Relaxed point defects in Ba2Ti3O8 (C2/m)

Each is one defect in a periodic cell, named by the atoms that it adds and removes. Nearby atoms may have rearranged, and its site needn't be the most stable one. Unless it was free, the lattice is the bulk crystal's, which may come from another functional.

One O vacancy (Ba10O39Ti15, charge +2), relaxed in r2SCAN:
64
Lattice="-7.98 -3.0911 4.8628 2.7188 -3.0911 9.7548 -6.2262 9.2733 -0.0097" pbc="T T T"
O -1.347 1.36 0.408
O -5.856 3.088 1.919
Ti -0.982 1.625 2.144
O -2.184 3.183 2.359
O -5.754 6.25 2.423
Ti -6.954 7.603 2.436
Ti -7.173 4.652 2.497
O -8.272 6.258 2.601
O -2.122 0.444 3.062
Ba -4.203 3.049 3.968
Ba -10.468 6.045 3.958
O -6.656 -1.781 4.248
O -6.675 1.749 4.231
O -0.429 -1.064 4.274
O -6.605 4.411 4.287
Ti -7.927 3.091 4.939
Ti -2.01 -0.159 4.955
O -3.219 -1.381 5.394
O -9.14 1.705 5.446
O -3.074 4.829 5.425
O -3.032 1.343 5.472
O -9.26 4.385 5.468
Ba -11.691 3.014 5.73
Ba -5.52 6.259 5.659
Ba -5.648 -0.015 5.806
O -7.573 -2.933 6.772
O -1.378 -0.095 6.761
O -7.487 3.115 6.805
Ti -2.648 4.588 7.226
O -7.579 6.187 7.225
Ti -8.889 1.453 7.348
Ti -2.645 1.696 7.331
Ti -8.782 4.736 7.294
O -3.845 -3.126 7.392
Ti -2.645 -1.631 7.434
O -3.886 3.084 7.385
O -7.665 -0.153 7.498
O -3.963 -0.098 7.83
O -10.108 2.995 7.804
O -3.91 6.104 7.785
Ba -5.874 -3.09 8.827
Ba 0.221 0.076 8.852
Ba -5.957 3.146 8.919
O -2.212 -1.358 9.198
O -2.251 1.325 9.156
O -8.382 1.755 9.207
O -8.432 4.428 9.163
Ti -3.602 0.048 9.748
Ti -9.693 3.086 9.726
O -4.867 -1.319 10.323
O -4.857 1.35 10.331
O -11.022 4.415 10.301
O -4.766 4.877 10.397
Ba -7.268 -0.076 10.529
Ba -1.015 -3.112 10.621
O -9.32 3.024 11.652
O -3.134 -3.098 12.056
O -9.346 -0.032 12.062
Ti -4.409 -4.543 12.159
O -5.635 -3.104 12.246
Ti -4.328 -1.65 12.165
O -5.72 0.155 12.69
O -10.167 1.707 14.049
Ti -11.39 3.009 14.552

One Ba vacancy (Ba9O40Ti15, charge -2), loosely relaxed in r2SCAN:
64
Lattice="-7.98 -3.0911 4.8628 2.7188 -3.0911 9.7548 -6.2262 9.2733 -0.0097" pbc="T T T"
O -1.345 1.353 0.547
O -5.693 3.21 1.925
O -5.868 6.224 2.344
Ti -7.161 4.724 2.427
O -8.391 6.147 2.403
Ti -7.071 7.678 2.393
O -2.157 3.104 2.481
O -2.343 -0.016 2.908
Ba -10.419 6.15 3.982
Ba -4.22 3.149 4.063
O -6.621 -1.831 4.317
O -0.719 -1.394 4.252
O -0.69 1.338 4.281
O -6.603 1.82 4.323
O -6.692 4.511 4.299
Ti -1.944 -0.006 4.773
Ti -7.918 3.109 4.915
O -9.246 1.764 5.448
O -3.197 -1.346 5.506
O -3.224 1.284 5.454
O -9.293 4.423 5.468
O -3.068 4.91 5.464
Ba -5.381 6.465 5.535
Ba -5.583 -0.034 5.774
Ba -11.741 3.171 5.768
O -7.687 -3.096 6.83
O -1.375 0.06 6.762
O -7.51 3.11 6.786
O -7.561 6.223 7.137
Ti -2.715 -1.634 7.335
Ti -8.809 -1.497 7.299
O -7.619 -0.053 7.293
Ti -8.943 1.459 7.344
Ti -2.617 1.519 7.303
Ti -2.521 4.43 7.272
Ti -8.775 4.805 7.291
O -3.834 3.079 7.376
O -3.833 -3.107 7.491
O -3.891 0.027 7.834
O -10.163 2.935 7.838
O -4.004 6.389 7.803
Ba 0.254 0.037 8.873
Ba -5.952 3.031 8.886
O -2.118 -1.294 9.148
O -8.363 4.388 9.104
O -2.144 1.376 9.159
O -8.383 1.71 9.205
Ti 2.63 -3.056 9.67
Ti -3.428 -0.016 9.835
Ti -9.696 3.099 9.76
O -4.859 4.868 10.25
O -4.8 1.272 10.3
O -10.892 4.504 10.332
O -4.626 -1.401 10.375
Ba -7.101 -0.285 10.398
Ba -1.073 -3.112 10.556
O -9.278 3.07 11.68
O -9.278 -0.038 11.977
Ti -4.35 -4.559 12.176
O -3.068 -3.091 12.199
Ti -4.356 -1.668 12.207
O -5.588 -3.056 12.353
O -5.628 0.001 12.659
O -10.246 1.717 13.967

One Ti vacancy (Ba10O40Ti14, charge -4), relaxed in r2SCAN:
64
Lattice="-7.98 -3.0911 4.8628 2.7188 -3.0911 9.7548 -6.2262 9.2733 -0.0097" pbc="T T T"
O -1.371 1.184 0.281
O -5.805 3.015 1.933
O -5.828 6.055 2.318
O -2.329 3.445 2.36
Ti -7.092 4.692 2.382
Ti -7.077 7.628 2.404
O -8.37 6.036 2.45
O -2.302 -0.464 3.03
Ba -10.413 6.292 3.938
Ba -4.166 3.066 4.007
O -6.705 -1.787 4.29
O -0.364 -1.421 4.289
O -6.648 1.783 4.31
O -6.609 4.417 4.252
Ti -1.671 0.002 4.781
Ti -7.965 3.205 4.898
O -3.098 1.25 5.422
O -9.173 1.857 5.442
O -9.303 4.517 5.388
O -3.078 4.902 5.424
O -3.042 -1.383 5.534
Ba -11.734 3.156 5.735
Ba -5.566 -0.025 5.755
Ba -5.533 6.136 5.774
O -7.41 -3.575 6.654
O -7.484 3.417 6.764
O -1.358 0.006 6.879
Ti -2.636 -1.6 7.318
Ti -8.883 1.409 7.334
Ti -2.536 1.569 7.264
Ti -2.706 4.519 7.303
Ti -8.846 4.767 7.33
O -7.584 6.257 7.282
O -3.891 -3.046 7.438
O -7.333 0.494 7.432
O -3.895 3.06 7.358
O -3.947 -0.08 7.843
O -10.176 3.344 7.81
O -3.906 6.017 7.787
Ba -6.075 -3.074 8.818
Ba -6.033 2.99 8.839
Ba 0.259 0.081 9.045
O -2.227 1.365 9.159
O -8.573 1.849 9.24
O -8.396 4.501 9.191
O -2.145 -1.303 9.252
O -8.365 -1.883 9.402
Ti -3.489 -0.065 9.748
Ti -9.788 3.207 9.738
Ti -3.619 6.15 9.77
O -4.83 -1.367 10.331
O -4.785 1.294 10.283
O -4.89 4.738 10.277
O -11.167 4.486 10.352
Ba -7.259 0.049 10.469
Ba -0.942 -3.064 10.659
O -9.297 3.286 11.625
O -9.351 -0.079 11.96
O -3.129 -3.088 12.132
Ti -4.352 -4.522 12.211
Ti -4.426 -1.591 12.234
O -5.645 -3.067 12.358
O -5.686 -0.031 12.675
O -10.035 1.71 13.878

One interstitial O atom (Ba10O41Ti15, charge -2), relaxed in r2SCAN:
66
Lattice="-7.98 -3.0911 4.8628 2.7188 -3.0911 9.7548 -6.2262 9.2733 -0.0097" pbc="T T T"
O -1.353 1.454 0.552
O -5.199 4.33 1.758
Ti -6.762 5.126 2.322
O -5.75 6.716 2.441
O -8.332 6.392 2.465
Ti -7.231 7.913 2.466
O -2.096 3.166 2.588
O -2.203 0.168 2.929
Ba -4.306 3.079 3.911
O -6.798 4.438 4.043
Ba -10.444 6.217 3.971
O -6.703 -1.858 4.319
O -6.645 1.75 4.267
O -0.526 -1.214 4.378
Ti -8.082 3.016 4.708
Ti -1.758 0.146 4.929
O -3.077 -1.296 5.432
O -3.171 1.353 5.418
O -9.286 4.403 5.356
O -3.106 4.813 5.402
O -9.271 1.738 5.505
Ba -5.568 6.157 5.628
Ba -5.538 -0.038 5.665
Ba -11.732 3.133 5.681
O -7.624 -2.92 6.796
O -1.335 0.153 6.76
O -7.535 3.192 6.786
O -7.632 6.192 7.143
O -7.566 0.055 7.228
O -3.926 -3.084 7.349
Ti -2.758 -1.631 7.279
Ti -8.842 -1.392 7.281
Ti -8.85 1.487 7.334
Ti -2.772 1.544 7.325
Ti -2.632 4.464 7.301
Ti -8.746 4.675 7.265
O -3.957 3.07 7.393
O -3.925 0.012 7.789
O -10.14 3.043 7.784
O -4.056 6.21 7.8
Ba 0.294 0.115 8.778
Ba -5.999 -3.065 8.909
O -2.119 -1.262 9.045
Ba -5.968 3.093 8.969
O -2.151 1.343 9.072
O -8.455 4.446 9.12
O -8.428 -1.66 9.17
O -8.371 1.794 9.188
Ti 2.609 -3.031 9.709
Ti -9.798 3.022 9.697
Ti -3.238 0.006 10.065
O -11.064 4.354 10.224
O -4.927 4.974 10.325
O -4.811 -1.277 10.351
O -4.759 1.314 10.473
Ba -1.157 -3.003 10.61
Ba -7.201 0.019 10.622
O -2.716 -1.093 11.561
O -9.372 2.993 11.659
O -9.393 0.015 12.045
Ti -4.442 -4.722 12.143
O -5.666 -3.276 12.098
O -3.142 -3.425 12.241
Ti -4.36 -1.821 12.158
O -5.952 -0.548 12.783
O -10.325 1.717 14.008

One interstitial O atom (Ba10O41Ti15, charge -1, atomic moments summing to 0.9 μB), relaxed in r2SCAN:
66
Lattice="-7.98 -3.0911 4.8628 2.7188 -3.0911 9.7548 -6.2262 9.2733 -0.0097" pbc="T T T"
O -1.325 1.449 0.565
O -5.233 4.159 1.762
Ti -6.881 5.096 2.342
O -8.342 6.366 2.447
O -5.778 6.586 2.396
Ti -7.2 7.913 2.437
O -2.102 3.145 2.619
O -2.185 0.125 2.922
Ba -4.286 3.094 4.012
Ba -10.439 6.205 3.984
O -6.836 4.441 4.062
O -6.682 -1.832 4.305
O -0.497 -1.246 4.342
O -6.656 1.771 4.277
Ti -8.092 3.006 4.757
Ti -1.728 0.107 4.927
O -3.065 -1.304 5.43
O -3.144 1.33 5.411
O -9.313 4.388 5.371
O -3.087 4.851 5.414
O -9.287 1.723 5.52
Ba -5.55 6.167 5.637
Ba -5.538 -0.026 5.675
Ba -11.729 3.106 5.689
O -7.613 -2.974 6.794
O -1.322 0.136 6.759
O -7.546 3.183 6.777
O -7.632 6.193 7.133
O -7.571 0.047 7.239
O -3.923 -3.084 7.342
Ti -2.746 -1.645 7.266
Ti -8.843 -1.395 7.283
Ti -2.754 1.568 7.293
Ti -2.622 4.489 7.296
Ti -8.76 4.68 7.265
Ti -8.86 1.477 7.358
O -3.948 3.086 7.352
O -3.921 0.026 7.807
O -10.146 3.053 7.796
O -4.029 6.227 7.799
Ba 0.272 0.093 8.804
Ba -5.985 -3.063 8.9
Ba -5.966 3.091 8.943
O -2.136 -1.278 9.05
O -2.167 1.364 9.065
O -8.443 4.46 9.117
O -8.417 -1.691 9.165
O -8.375 1.807 9.194
Ti 2.633 -3.037 9.696
Ti -9.782 3.065 9.703
Ti -3.28 0.016 9.954
O -11.048 4.392 10.244
O -4.916 4.971 10.306
O -4.798 -1.287 10.361
O -4.776 1.312 10.44
Ba -1.128 -3.001 10.61
Ba -7.223 0.025 10.605
O -2.694 -0.969 11.576
O -9.356 3.039 11.669
O -9.393 0.024 12.038
O -5.675 -3.245 12.138
Ti -4.401 -4.683 12.153
O -3.157 -3.31 12.204
Ti -4.463 -1.777 12.185
O -5.955 -0.533 12.78
O -10.301 1.723 14.009

One interstitial Ba atom (Ba11O40Ti15, charge +2), relaxed in r2SCAN:
66
Lattice="-7.98 -3.0911 4.8628 2.7188 -3.0911 9.7548 -6.2262 9.2733 -0.0097" pbc="T T T"
O -1.479 1.462 0.662
Ba -3.61 3.028 1.235
O -5.955 3.138 2.017
O -5.758 6.228 2.434
Ti -7.128 7.804 2.421
Ti -7.003 4.908 2.472
O -8.312 6.304 2.513
O -2.163 -0.044 2.969
O -1.988 3.058 3.025
Ba -10.388 6.208 4.001
O -6.708 -1.717 4.247
O -6.94 4.368 4.233
O -0.417 -1.328 4.321
O -6.715 1.678 4.296
Ba -4.397 3.05 4.494
Ti -8.181 2.874 4.8
Ti -1.738 -0.077 4.943
O -9.362 4.289 5.359
O -2.991 4.857 5.434
O -3.04 -1.37 5.504
O -2.996 1.303 5.493
O -9.489 1.563 5.55
Ba -11.817 3.335 5.584
Ba -5.466 6.15 5.595
Ba -5.492 -0.097 5.694
O -7.601 2.951 6.723
O -7.598 -3.002 6.787
O -1.401 -0.056 6.878
O -7.539 -0.048 7.245
Ti -8.894 4.544 7.231
O -7.509 6.077 7.189
O -3.823 -3.197 7.305
Ti -2.468 -1.833 7.321
Ti -2.653 1.6 7.347
O -3.835 3.16 7.261
Ti -8.746 -1.498 7.449
Ti -8.762 1.407 7.394
O -10.159 3.074 7.765
O -4.13 6.59 7.81
O -4.183 0.455 7.873
Ba -5.896 3.085 8.773
Ba -5.89 -3.111 8.874
O -8.38 4.353 9.039
O -2.369 -1.369 9.13
O -8.35 -1.842 9.245
O -2.197 1.321 9.228
O -8.317 1.801 9.163
Ti 2.536 -2.899 9.644
Ti -3.777 0.125 9.644
Ti -9.724 3.08 9.69
O -4.87 -1.224 10.236
O -10.95 4.382 10.212
O -4.801 4.909 10.293
O -4.901 1.423 10.426
Ba -1.049 -3.337 10.517
Ba -7.269 0.019 10.587
O -9.273 3.128 11.657
O -5.451 -3.113 11.826
Ti -4.261 -4.561 12.111
O -3.014 -3.052 12.139
Ti -10.463 1.419 12.134
Ti -4.331 -1.597 12.156
O -9.293 0.002 12.206
O -5.964 -0.582 12.764
Ba -7.323 -3.051 13.197
O -10.368 1.879 13.917

One interstitial Ti atom (Ba10O40Ti16, charge +4), loosely relaxed in r2SCAN:
66
Lattice="-7.98 -3.0911 4.8628 2.7188 -3.0911 9.7548 -6.2262 9.2733 -0.0097" pbc="T T T"
O -1.327 1.157 0.513
O -5.911 3.113 1.912
O -5.778 6.216 1.951
O -2.109 2.985 2.302
Ti -0.893 1.505 2.416
Ti -7.2 4.574 2.575
Ti -7.156 7.68 2.579
O -8.265 6.169 2.687
O -2.195 -0.139 2.932
Ba -4.154 3.072 3.851
O -6.615 1.71 4.109
Ba -10.372 6.146 4.079
O -6.594 -1.856 4.297
O -0.427 -1.384 4.341
O -6.506 4.388 4.273
Ti -7.898 -3.056 4.879
Ti -1.794 0.027 4.939
Ti -7.785 2.975 4.966
O -9.181 1.729 5.358
O -3.072 -1.31 5.497
O -3.08 1.378 5.5
O -3.158 4.74 5.509
Ba -11.262 3.122 5.62
O -8.916 4.442 5.674
Ba -5.541 0.055 5.752
Ba -5.601 6.127 5.892
O -7.203 2.453 6.645
O -7.622 -3.155 6.821
O -1.336 -0.02 6.838
O -7.595 -0.215 7.249
Ti -8.761 1.281 7.231
Ti -2.706 1.72 7.319
O -3.987 -2.958 7.396
Ti -2.648 -1.422 7.351
Ti -8.994 4.991 7.448
O -7.658 6.278 7.483
O -3.888 0.043 7.829
O -10.196 2.985 7.802
O -3.923 3.07 7.781
O -3.836 6.139 7.831
Ba -6.386 3.115 8.838
Ba 0.284 -0.055 8.92
Ba -6.041 -3.108 8.962
O -8.529 1.641 9.093
O -8.528 -1.79 9.159
O -8.607 4.403 9.217
O -2.189 -1.167 9.27
O -2.321 1.596 9.308
Ti -9.868 2.972 9.62
Ti -3.541 0 9.781
Ti -3.534 3.116 9.913
O -4.758 1.622 10.248
O -4.733 4.57 10.237
O -4.892 -1.229 10.288
O -11.103 4.301 10.339
Ba -1.033 -3.102 10.534
Ba -7.305 -0.024 10.588
O -9.299 2.917 11.686
O -3.141 -3.162 11.973
Ti -4.421 -4.622 12.134
Ti -4.319 -1.738 12.097
O -9.398 -0.015 12.066
Ti -10.534 1.552 12.122
O -5.622 -3.158 12.223
O -5.733 0.172 12.74
O -10.283 1.51 14.168

O in place of one Ba atom (Ba9O41Ti15, charge +2), loosely relaxed in r2SCAN:
65
Lattice="-7.98 -3.0911 4.8628 2.7188 -3.0911 9.7548 -6.2262 9.2733 -0.0097" pbc="T T T"
O -1.374 1.304 0.548
O -5.969 6.106 2.235
O -8.482 6.059 2.304
Ti -7.276 4.682 2.385
Ti -7.125 7.61 2.35
O -2.195 3.019 2.456
O -2.303 -0.068 2.887
Ba -10.456 6.207 3.904
Ba -4.225 3.229 4.024
O -0.764 -1.511 4.216
O -0.608 1.228 4.247
O -6.746 4.515 4.24
O -6.682 -1.79 4.436
O -6.596 1.852 4.464
Ti -1.887 -0.074 4.728
Ti -7.987 3.239 4.944
O -3.154 1.347 5.399
O -3.203 -1.324 5.506
O -9.236 1.77 5.47
O -9.331 4.486 5.464
O -3.111 5.068 5.461
Ba -5.465 6.39 5.604
Ba -5.536 0.006 5.841
Ba -11.746 3.325 5.823
O -1.36 0.089 6.749
O -7.711 -3.218 6.782
O -7.499 3.302 6.785
Ti -2.565 1.602 7.125
Ti -9.01 1.328 7.248
O -7.573 6.279 7.175
Ti -8.812 -1.58 7.275
Ti -2.693 -1.591 7.302
O -7.667 -0.078 7.266
O -3.892 3.122 7.32
Ti -2.676 4.497 7.268
Ti -8.717 4.818 7.288
O -3.843 -3.062 7.465
O -3.836 0.13 7.836
O -3.974 6.424 7.783
O -10.158 2.856 7.858
Ba 0.288 0.021 8.878
Ba -5.962 2.945 8.889
O -8.477 4.423 9.12
O -2.201 -1.291 9.16
O -2.073 1.463 9.213
O -8.354 1.643 9.244
O -5.027 -3.079 9.494
Ti -3.257 0.202 9.683
Ti -9.552 2.912 9.661
Ti -3.706 6.129 9.686
O -4.715 -4.2 10.13
O -4.644 -1.982 10.125
O -4.939 4.821 10.211
O -4.856 1.062 10.286
Ba -7.161 -0.382 10.491
Ba -1.133 -3.09 10.635
O -3.128 -0.25 11.62
O -9.404 3.418 11.587
O -9.365 0.06 11.892
O -5.532 -3.013 12.329
Ti -4.293 -4.528 12.455
O -3.003 -3.073 12.45
Ti -4.216 -1.61 12.483
O -5.642 -0.09 12.701
O -10.274 1.765 13.921

O in place of one Ba atom (Ba9O41Ti15, charge +4), loosely relaxed in r2SCAN:
65
Lattice="-7.98 -3.0911 4.8628 2.7188 -3.0911 9.7548 -6.2262 9.2733 -0.0097" pbc="T T T"
O -1.341 1.276 0.575
O -5.467 3.835 1.881
Ti -7.502 7.457 2.201
O -8.557 5.964 2.27
Ti -7.095 4.63 2.479
O -2.195 2.996 2.611
O -6.1 6.386 2.716
O -2.268 -0.537 3.132
Ba -10.431 6.051 4.035
O -0.488 1.059 4.205
Ba -4.295 3.334 4.19
O -6.742 -1.912 4.329
O -6.574 1.745 4.309
O -6.792 4.471 4.385
Ti -7.936 3.028 4.875
Ti -2.153 -0.007 4.983
O -3.274 1.289 5.319
O -9.372 1.755 5.473
O -3.102 -1.454 5.607
O -9.253 4.397 5.589
Ba -5.788 6.642 5.559
Ba -5.565 -0.108 5.786
Ba -11.92 3.128 6.074
O -1.306 0.172 6.659
O -7.494 2.813 6.775
O -7.751 -3.221 6.912
O -3.821 3.141 7.149
Ti -8.918 -1.346 7.17
O -7.663 -0.066 7.174
Ti -8.845 1.531 7.235
Ti -2.58 1.64 7.311
O -7.662 6.218 7.276
Ti -8.901 4.773 7.353
Ti -2.759 -1.692 7.525
O -3.889 -3.145 7.697
O -4.065 6.192 7.793
O -6.748 -3.101 7.91
O -3.833 0.135 7.875
O -9.994 3.001 7.89
Ba 0.271 0.066 8.83
Ba -5.861 2.929 8.768
O -7.481 -3.106 9.146
O -2.087 1.546 9.076
O -2.04 -1.171 9.168
O -8.336 1.566 9.25
O -8.23 4.342 9.217
Ti -3.658 6.108 9.531
Ti -9.333 2.992 9.712
Ti -3.333 0.179 9.844
O -4.948 4.82 10.212
O -4.846 1.174 10.333
O -11.266 2.356 10.31
O -11.17 3.841 10.295
Ba -7.014 -0.364 10.483
O -4.215 -1.371 10.592
Ba -1.16 -3.018 10.654
O -9.326 3.033 11.714
O -9.307 0.065 11.855
O -5.623 -3.284 12.158
Ti -10.512 1.41 12.174
Ti -4.319 -4.721 12.251
O -3.106 -3.324 12.286
Ti -4.422 -1.883 12.295
O -5.582 -0.143 12.695
O -10.311 1.624 13.999

O in place of one Ba atom (Ba9O41Ti15, charge -2), loosely relaxed in r2SCAN:
65
Lattice="-7.98 -3.0911 4.8628 2.7188 -3.0911 9.7548 -6.2262 9.2733 -0.0097" pbc="T T T"
O -1.312 1.415 0.55
O 0.172 -0.081 1.921
O -5.556 3.41 1.903
Ti -7.077 7.501 2.194
O -5.806 6.217 2.325
Ti -0.963 1.544 2.378
O -2.17 3.216 2.449
Ti -7.096 4.57 2.393
O -2.528 0.669 3.043
Ba -10.191 6.165 3.891
O -1.348 -1.565 3.952
Ba -4.174 3.187 4.079
O -0.444 0.922 4.316
O -6.697 4.563 4.27
O -6.572 -1.918 4.396
O -6.507 1.854 4.356
Ti -2.112 -0.021 4.839
Ti -7.857 3.116 4.938
Ba -5.421 6.864 5.335
O -9.159 1.746 5.423
O -3.356 -1.313 5.546
O -3.269 1.323 5.514
O -9.262 4.413 5.462
O -3.098 4.973 5.489
Ba -11.661 3.142 5.742
Ba -5.656 -0.043 5.837
O -1.41 -0.015 6.672
O -7.46 3.109 6.787
O -7.545 6.256 7.023
Ti -2.698 -1.616 7.344
Ti -8.887 1.43 7.342
Ti -2.638 1.579 7.323
Ti -8.7 4.827 7.274
O -7.662 -0.096 7.416
O -3.809 3.072 7.406
O -3.764 -3.123 7.537
O -3.99 6.447 7.79
O -3.856 0.019 7.873
O -10.135 2.961 7.852
Ba 0.298 0.055 8.796
Ba -5.952 2.982 8.915
O -2.005 -1.287 9.092
O -2.052 1.377 9.121
O -8.304 4.389 9.093
O -8.39 1.698 9.244
O -7.198 -2.802 9.642
Ti -9.664 3.085 9.7
Ti -3.537 6.205 9.656
Ti -3.336 -0.009 9.825
O -4.773 1.127 10.206
O -4.98 4.906 10.19
Ba -7.008 -0.369 10.365
O -10.771 4.544 10.358
O -4.327 -1.491 10.478
Ba -1.111 -3.05 10.599
O -9.265 3.03 11.728
O -5.639 2.888 11.846
O -9.285 -0.031 11.912
Ti -10.475 1.378 12.105
Ti -4.281 -4.669 12.194
Ti -4.263 -1.78 12.292
O -2.983 -3.186 12.358
O -5.491 -3.101 12.419
O -5.544 -0.046 12.641
O -10.309 1.668 13.975

O in place of one Ba atom (Ba9O41Ti15, charge -4), loosely relaxed in r2SCAN:
65
Lattice="-7.98 -3.0911 4.8628 2.7188 -3.0911 9.7548 -6.2262 9.2733 -0.0097" pbc="T T T"
O -1.336 1.351 0.365
O -5.612 3.43 1.964
O -8.403 6.147 2.133
O -2.215 3.158 2.182
Ti -1.005 1.585 2.306
O -5.876 6.291 2.299
Ti -7.229 7.726 2.272
Ti -7.032 4.763 2.387
O -2.217 0.009 2.719
Ba -10.186 6.249 3.934
Ba -4.009 3.094 4.032
O -1.127 -1.687 4.146
O -1.074 1.672 4.15
O -6.486 -1.911 4.34
O -6.751 4.606 4.269
O -6.443 1.915 4.361
Ti -7.875 3.124 4.854
Ti -1.487 -0.012 4.992
O -9.241 1.821 5.336
O -3.065 4.944 5.438
Ba -5.318 6.699 5.404
O 0.282 -0.022 5.492
O -3.189 1.25 5.538
O -9.241 4.456 5.482
O -3.213 -1.323 5.63
Ba -5.543 -0.045 5.74
Ba -11.697 3.167 5.771
O -7.699 -3.067 6.762
O -7.508 2.978 6.77
O -1.601 0.013 6.983
O -7.66 -0.055 7.174
Ti -8.864 1.448 7.217
O -7.559 6.255 7.168
Ti -2.724 1.591 7.293
Ti -8.745 4.83 7.296
Ti -2.773 -1.584 7.385
O -3.868 3.154 7.37
O -3.827 -3.177 7.588
O -3.848 6.365 7.721
O -10.144 2.922 7.832
O -4.032 0.03 7.957
Ba 0.267 0.091 8.731
Ba -5.949 2.938 8.91
O -8.266 4.299 9.076
O -2.086 -1.237 9.21
O -2.188 1.442 9.203
O -8.388 1.616 9.153
Ti -9.621 3.004 9.698
Ti -3.358 0.053 9.853
O -4.841 4.875 10.108
Ba -7.028 -0.557 10.272
O -4.853 1.161 10.328
O -10.701 4.536 10.344
Ba -1.078 -3.109 10.466
O -4.438 -1.463 10.497
O -9.179 2.978 11.67
O -9.313 -0.072 11.935
Ti -10.458 1.395 12.128
Ti -4.211 -4.624 12.174
O -2.918 -3.116 12.302
Ti -4.271 -1.713 12.291
O -5.414 -3.127 12.494
O -5.592 -0.116 12.683
O -10.198 1.685 13.956
Ti -5.269 -6.135 14.515

O in place of one Ba atom (Ba9O41Ti15, charge +1, atomic moments summing to 0.9 μB), loosely relaxed in r2SCAN:
65
Lattice="-7.98 -3.0911 4.8628 2.7188 -3.0911 9.7548 -6.2262 9.2733 -0.0097" pbc="T T T"
O -1.371 1.297 0.526
O -5.959 6.11 2.233
O -8.464 6.06 2.302
O -2.19 3.038 2.423
Ti -7.265 4.662 2.364
Ti -7.11 7.602 2.357
O -2.318 -0.054 2.871
Ba -10.434 6.225 3.931
Ba -4.217 3.233 4.016
O -0.762 -1.487 4.211
O -0.633 1.262 4.214
O -6.726 4.518 4.23
O -6.666 -1.814 4.43
O -6.576 1.862 4.443
Ti -1.896 -0.048 4.714
Ti -7.957 3.236 4.931
O -3.174 1.35 5.39
O -3.101 5.076 5.443
O -3.165 -1.321 5.505
O -9.241 1.781 5.453
O -9.305 4.474 5.456
Ba -5.466 6.421 5.593
Ba -5.53 -0.009 5.825
Ba -11.747 3.299 5.827
O -1.32 0.177 6.716
O -7.714 -3.211 6.772
O -7.5 3.254 6.772
Ti -2.552 1.595 7.12
O -7.667 -0.064 7.233
Ti -8.996 1.353 7.227
O -7.566 6.257 7.162
Ti -2.728 -1.651 7.31
Ti -8.81 -1.567 7.251
O -3.906 3.139 7.3
Ti -2.7 4.506 7.259
Ti -8.72 4.806 7.294
O -3.819 -3.093 7.467
O -3.835 0.093 7.822
O -3.946 6.378 7.782
O -10.133 2.884 7.852
Ba 0.266 0.043 8.881
Ba -5.941 2.932 8.872
O -2.151 -1.271 9.136
O -8.397 4.378 9.11
O -2.109 1.471 9.2
O -8.36 1.63 9.237
O -5.232 -3.056 9.688
Ti -3.256 0.169 9.668
Ti -9.523 2.927 9.665
Ti -3.684 6.115 9.691
O -4.928 4.81 10.217
O -4.824 -4.225 10.253
O -4.717 -1.926 10.258
O -4.862 1.057 10.272
Ba -7.182 -0.403 10.496
Ba -1.158 -3.094 10.611
O -3.121 -0.22 11.61
O -9.379 3.407 11.579
O -9.381 0.067 11.892
Ti -4.299 -4.521 12.447
O -2.999 -3.075 12.437
O -5.519 -3.025 12.485
Ti -4.229 -1.632 12.46
O -5.635 -0.068 12.691
O -10.262 1.752 13.923

O in place of one Ba atom (Ba9O41Ti15, charge -1, atomic moments summing to 0.8 μB), loosely relaxed in r2SCAN:
65
Lattice="-7.98 -3.0911 4.8628 2.7188 -3.0911 9.7548 -6.2262 9.2733 -0.0097" pbc="T T T"
O -1.318 1.423 0.477
O -5.516 3.567 1.845
Ti -0.958 1.566 2.235
O -8.365 6.055 2.169
Ti -7.092 7.557 2.266
O -2.171 3.213 2.403
Ti -7.079 4.631 2.406
O -5.818 6.288 2.358
O -2.342 0.542 3.024
Ba -10.29 6.1 3.912
Ba -4.191 3.139 4.025
O -1.197 -1.582 4.08
O -6.53 1.834 4.31
O -6.673 4.546 4.274
O -6.584 -1.902 4.371
O -0.298 0.863 4.497
Ti -2.114 -0.124 4.897
Ti -7.858 3.108 4.94
O -9.147 1.739 5.412
O -3.085 4.942 5.432
Ba -5.43 6.665 5.442
O -3.376 -1.343 5.535
O -3.223 1.307 5.463
O -9.259 4.398 5.472
Ba -5.646 -0.037 5.837
Ba -11.688 3.084 5.797
O -1.407 -0.07 6.676
O -7.765 -3.106 6.79
O -7.451 3.076 6.783
O -7.583 6.238 7.082
Ti -8.868 1.437 7.331
Ti -2.666 1.612 7.29
Ti -8.779 4.793 7.293
Ti -2.705 -1.645 7.385
O -7.661 -0.109 7.412
O -3.837 3.092 7.375
O -3.81 -3.136 7.547
O -10.083 3.016 7.825
O -3.928 6.289 7.767
O -3.869 0.055 7.859
Ba 0.239 0.087 8.799
Ba -5.941 3.053 8.894
O -2.055 -1.286 9.118
O -2.07 1.404 9.075
O -8.311 4.402 9.125
O -8.383 1.721 9.215
O -7.119 -2.809 9.693
Ti -9.661 3.118 9.698
Ti -3.362 0.057 9.811
O -4.795 1.198 10.22
O -4.942 4.929 10.228
O -10.828 4.516 10.347
Ba -7.027 -0.183 10.391
O -4.375 -1.408 10.498
Ba -1.108 -3.054 10.616
O -9.264 3.033 11.698
O -9.318 -0.019 11.863
Ti -10.515 1.404 12.062
Ti -4.294 -4.673 12.178
O -3.04 -3.183 12.306
Ti -4.361 -1.799 12.283
O -5.567 -3.152 12.375
O -5.548 -0.012 12.634
O -10.241 1.65 13.985
Ti -11.448 3.029 14.5
